Relaxed structures: F-43m AlAs(110) on P63/mmc K3P(10-10)

5 cells of AlAs(110) on 2 of K3P(10-10), with [001] along [1-210]; the film is strained by −0.4% and −0.5% in the plane and +0.3% along its normal. The learned potential PET-MAD placed the film on the substrate, for up to three pairs of terminations. DFT then relaxed up to 6 Å on each side of the interface, with the rest of the substrate held and the rest of the film rigid, and the same atoms of each slab alone.

The strained slab of F-43m AlAs(110) alone (45 Al and 45 As atoms), relaxed in r2SCAN+rVV10:
90
Lattice="5.6418 0 0 0 19.934 0 0 0 30.24" pbc="T T F"
As 2.394 2.545 6.87
As 2.394 6.533 6.871
As 2.394 10.52 6.869
As 2.393 14.506 6.869
As 2.393 18.491 6.87
Al 3.552 0.553 7.556
Al 3.552 4.541 7.556
Al 3.553 8.529 7.556
Al 3.553 12.515 7.555
Al 3.552 16.501 7.556
Al 1.18 2.545 9.001
Al 1.181 6.531 9.002
Al 1.181 10.519 9.001
Al 1.181 14.505 9.001
Al 1.18 18.492 9.001
As 5.399 0.551 9.117
As 5.399 4.539 9.118
As 5.4 8.526 9.117
As 5.399 12.513 9.117
As 5.399 16.498 9.117
Al 3.976 0.555 11.123
As 2.549 2.549 11.081
Al 3.976 4.543 11.124
As 2.549 6.537 11.082
Al 3.977 8.53 11.123
As 2.548 10.523 11.081
Al 3.976 12.517 11.123
As 2.549 14.51 11.081
Al 3.976 16.503 11.122
As 2.548 18.496 11.081
As 5.395 0.554 13.108
Al 1.17 2.547 13.109
As 5.395 4.541 13.108
Al 1.17 6.534 13.109
As 5.395 8.528 13.108
Al 1.17 10.521 13.109
As 5.395 12.515 13.108
Al 1.17 14.507 13.109
As 5.395 16.502 13.108
Al 1.17 18.494 13.109
Al 3.991 0.554 15.119
As 2.575 2.548 15.119
Al 3.991 4.54 15.119
As 2.575 6.534 15.119
Al 3.991 8.527 15.119
As 2.575 10.521 15.119
Al 3.991 12.514 15.119
As 2.575 14.508 15.119
Al 3.991 16.501 15.119
As 2.575 18.495 15.119
As 5.395 0.554 17.129
Al 1.17 2.547 17.129
As 5.395 4.541 17.129
Al 1.17 6.534 17.129
As 5.395 8.528 17.129
Al 1.17 10.521 17.129
As 5.395 12.515 17.129
Al 1.17 14.507 17.129
As 5.395 16.502 17.129
Al 1.17 18.494 17.129
Al 3.973 0.556 19.114
Al 3.973 4.543 19.114
Al 3.973 8.529 19.114
Al 3.973 12.516 19.114
Al 3.973 16.503 19.114
As 2.546 2.549 19.158
As 2.546 6.536 19.158
As 2.546 10.523 19.158
As 2.546 14.51 19.158
As 2.546 18.496 19.158
As 5.401 0.551 21.12
As 5.401 4.538 21.12
As 5.401 8.525 21.12
As 5.401 12.512 21.12
As 5.401 16.498 21.12
Al 1.183 2.545 21.239
Al 1.183 6.531 21.239
Al 1.183 10.518 21.239
Al 1.183 14.505 21.239
Al 1.183 18.492 21.239
Al 3.556 0.555 22.683
Al 3.556 4.541 22.683
Al 3.556 8.528 22.683
Al 3.556 12.515 22.683
Al 3.556 16.502 22.683
As 2.399 2.545 23.371
As 2.399 6.532 23.371
As 2.399 10.519 23.371
As 2.399 14.506 23.371
As 2.399 18.493 23.371
